Relaxed surfaces of Sb4STe2 (R-3m)

Miller indices refer to the conventional cell with roughly a = 4.2 Å, c = 42.3 Å. A slab's termination, or an adsorbate's site, needn't be the most stable one. Unless it was free, the lattice is the bulk crystal's, which may come from another functional.

A (0001) slab (1 S, 4 Sb and 2 Te atoms), relaxed in r2SCAN+rVV10 with the first 3 atoms held:
7
Lattice="4.1931 0 0 -2.0965 3.6313 0 0 0 25.4208" pbc="T T F"
S 2.097 1.21 10.504
Sb 0 0 12.135
Te 0 2.421 13.867
Te 0 0 7.135
Sb 0 2.421 8.85
Sb 2.097 1.21 16.771
Sb 0 0 18.345

A (1 0 -1 10) slab (8 S, 32 Sb and 16 Te atoms), relaxed in r2SCAN+rVV10 with the first 18 atoms held:
56
Lattice="8.3861 0 0 0 18.4942 0 0 0 25.262" pbc="T T F"
Sb 0 13.802 11.202
Sb 4.193 13.802 11.202
Sb 2.097 11.822 11.315
Sb 6.29 11.822 11.315
Te 0 8.881 12.26
Te 4.193 8.881 12.26
Sb 2.097 6.779 12.478
Sb 6.29 6.779 12.478
S 0 4.753 12.631
S 4.193 4.753 12.631
Sb 2.097 2.728 12.784
Sb 6.29 2.728 12.784
Te 0 0.626 13.002
Te 4.193 0.626 13.002
Sb 2.097 16.179 13.947
Sb 6.29 16.179 13.947
Sb 0 14.199 14.06
Sb 4.193 14.199 14.06
S 0 18.141 7.294
Te 0 14.137 7.477
Sb 2.108 16.026 7.524
Sb 6.278 16.026 7.524
Te 4.193 13.986 7.711
Sb 2.096 10.919 8.655
Sb 6.291 10.919 8.655
Sb 0 8.995 9.143
Te 2.055 6.316 9.31
Te 6.331 6.316 9.31
Sb 4.193 9.046 9.322
Sb 0 0.1 9.605
Sb 0 4.4 9.671
Sb 4.193 4.395 9.877
Sb 4.193 0.454 9.976
S 2.235 2.351 10.268
S 6.151 2.351 10.268
Te 2.134 16.675 10.319
Te 6.252 16.675 10.319
Te 2.059 11.326 14.943
Te 6.327 11.326 14.943
S 1.958 7.156 14.994
S 6.428 7.156 14.994
Sb 0 9.052 15.286
Sb 0 5.112 15.385
Sb 4.193 5.107 15.591
Sb 4.193 9.407 15.657
Sb 0 0.461 15.94
Te 2.138 3.19 15.952
Te 6.248 3.19 15.952
Sb 4.193 0.511 16.119
Sb 2.097 17.082 16.607
Sb 6.289 17.082 16.607
Te 0 14.015 17.551
Sb 2.085 11.974 17.738
Sb 6.301 11.974 17.738
Te 4.193 13.864 17.785
S 4.193 9.86 17.968

A (1 0 -1 10) slab (8 S, 32 Sb and 16 Te atoms), relaxed in r2SCAN+rVV10 with the first 18 atoms held:
56
Lattice="8.3861 0 0 0 18.4942 0 0 0 25.262" pbc="T T F"
Sb 0 13.802 11.202
Sb 4.193 13.802 11.202
Sb 2.097 11.822 11.315
Sb 6.29 11.822 11.315
Te 0 8.881 12.26
Te 4.193 8.881 12.26
Sb 2.097 6.779 12.478
Sb 6.29 6.779 12.478
S 0 4.753 12.631
S 4.193 4.753 12.631
Sb 2.097 2.728 12.784
Sb 6.29 2.728 12.784
Te 0 0.626 13.002
Te 4.193 0.626 13.002
Sb 2.097 16.179 13.947
Sb 6.29 16.179 13.947
Sb 0 14.199 14.06
Sb 4.193 14.199 14.06
S 0 18.187 7.307
Te 0 14.174 7.463
Sb 2.108 16.063 7.52
Sb 6.278 16.063 7.52
Te 4.193 14.024 7.698
Sb 2.101 10.92 8.654
Sb 6.285 10.92 8.654
Sb 0 9.008 9.132
Te 2.065 6.31 9.284
Te 6.321 6.31 9.284
Sb 4.193 9.039 9.32
Sb 0 0.13 9.62
Sb 0 4.42 9.763
Sb 4.193 4.392 9.805
Sb 4.193 0.446 9.974
S 2.219 2.365 10.282
S 6.167 2.365 10.282
Te 2.136 16.692 10.321
Te 6.251 16.692 10.321
Te 2.058 11.309 14.941
Te 6.329 11.309 14.941
S 1.974 7.142 14.98
S 6.412 7.142 14.98
Sb 0 9.06 15.288
Sb 0 5.114 15.457
Sb 4.193 5.087 15.499
Sb 4.193 9.376 15.642
Sb 0 0.468 15.942
Te 2.128 3.196 15.978
Te 6.259 3.196 15.978
Sb 4.193 0.499 16.13
Sb 2.092 17.081 16.608
Sb 6.294 17.081 16.608
Te 0 13.977 17.564
Sb 2.085 11.937 17.742
Sb 6.301 11.937 17.742
Te 4.193 13.827 17.799
S 4.193 9.814 17.955

A (10-14) slab (8 S, 32 Sb and 16 Te atoms), relaxed in r2SCAN+rVV10 with the first 20 atoms held:
56
Lattice="8.3861 0 0 0 14.7975 0 0 0 28.0056" pbc="T T F"
Sb 2.097 1.938 11.791
Sb 6.29 1.938 11.791
Te 0 3.971 12.368
Te 4.193 3.971 12.368
Sb 2.097 7.052 12.582
Sb 6.29 7.052 12.582
Sb 0 8.933 13.212
Sb 4.193 8.933 13.212
Te 2.097 12.015 13.426
Te 6.29 12.015 13.426
Sb 0 14.048 14.003
Sb 4.193 14.048 14.003
S 2.097 1.188 14.613
S 6.29 1.188 14.613
Sb 0 3.126 15.223
Sb 4.193 3.126 15.223
Te 2.097 5.159 15.8
Te 6.29 5.159 15.8
Sb 0 8.24 16.014
Sb 4.193 8.24 16.014
Sb 0 11.787 7.297
S 1.824 13.318 7.713
S 6.562 13.318 7.713
Sb 0 0.512 8.333
Sb 4.193 0.78 8.508
Te 2.103 2.673 8.876
Te 6.283 2.673 8.876
Sb 4.193 5.441 9.392
Sb 0 5.413 9.535
Sb 2.1 7.325 9.766
Sb 6.286 7.325 9.766
Te 4.193 10.611 9.948
Te 0 10.602 10.029
Sb 2.168 12.552 10.517
Sb 6.218 12.552 10.517
S 0 0.003 10.768
S 4.193 14.768 10.892
Sb 2.102 10.154 16.481
Sb 6.284 10.154 16.481
Te 0 13.102 17.138
Te 4.193 13.073 17.065
Sb 2.049 0.445 17.546
Sb 6.338 0.445 17.546
S 0 2.34 17.684
S 4.193 2.383 18.088
Sb 2.082 4.679 18.667
Sb 6.304 4.679 18.667
Te 0 6.536 19.292
Te 4.193 6.501 19.302
Sb 2.121 9.928 19.32
Sb 6.266 9.928 19.32
Sb 4.193 11.856 19.775
Sb 0 11.766 19.855
Te 1.979 0.141 20.356
Te 6.407 0.141 20.356
Sb 4.193 1.848 20.548

A (10-14) slab (8 S, 32 Sb and 16 Te atoms), relaxed in r2SCAN+rVV10 with the first 20 atoms held:
56
Lattice="8.3861 0 0 0 14.7975 0 0 0 28.0056" pbc="T T F"
Sb 2.097 1.938 11.791
Sb 6.29 1.938 11.791
Te 0 3.971 12.368
Te 4.193 3.971 12.368
Sb 2.097 7.052 12.582
Sb 6.29 7.052 12.582
Sb 0 8.933 13.212
Sb 4.193 8.933 13.212
Te 2.097 12.015 13.426
Te 6.29 12.015 13.426
Sb 0 14.048 14.003
Sb 4.193 14.048 14.003
S 2.097 1.188 14.613
S 6.29 1.188 14.613
Sb 0 3.126 15.223
Sb 4.193 3.126 15.223
Te 2.097 5.159 15.8
Te 6.29 5.159 15.8
Sb 0 8.24 16.014
Sb 4.193 8.24 16.014
Sb 0 11.952 7.309
S 1.826 13.478 7.781
S 6.56 13.478 7.781
Sb 0 0.731 8.383
Sb 4.193 1.075 8.421
Sb 0 5.916 8.828
Sb 4.193 5.808 8.919
Te 2.087 2.94 9.009
Te 6.299 2.94 9.009
Sb 2.114 7.504 9.757
Sb 6.273 7.504 9.757
Te 4.193 10.695 9.896
Te 0 10.679 9.976
Sb 2.178 12.635 10.476
Sb 6.208 12.635 10.476
S 4.193 0.039 10.653
S 0 0.11 10.76
Sb 2.103 10.164 16.452
Sb 6.283 10.164 16.452
Te 4.193 13.099 17.035
Te 0 13.12 17.095
Sb 2.01 0.479 17.569
Sb 6.376 0.479 17.569
S 0 2.334 17.811
S 4.193 2.379 18.112
Sb 2.069 4.673 18.666
Sb 6.317 4.673 18.666
Te 0 6.549 19.286
Te 4.193 6.486 19.303
Sb 2.126 9.947 19.289
Sb 6.26 9.947 19.289
Sb 0 11.773 19.814
Sb 4.193 11.879 19.751
Te 1.982 0.054 20.374
Te 6.404 0.054 20.374
Sb 4.193 1.781 20.524
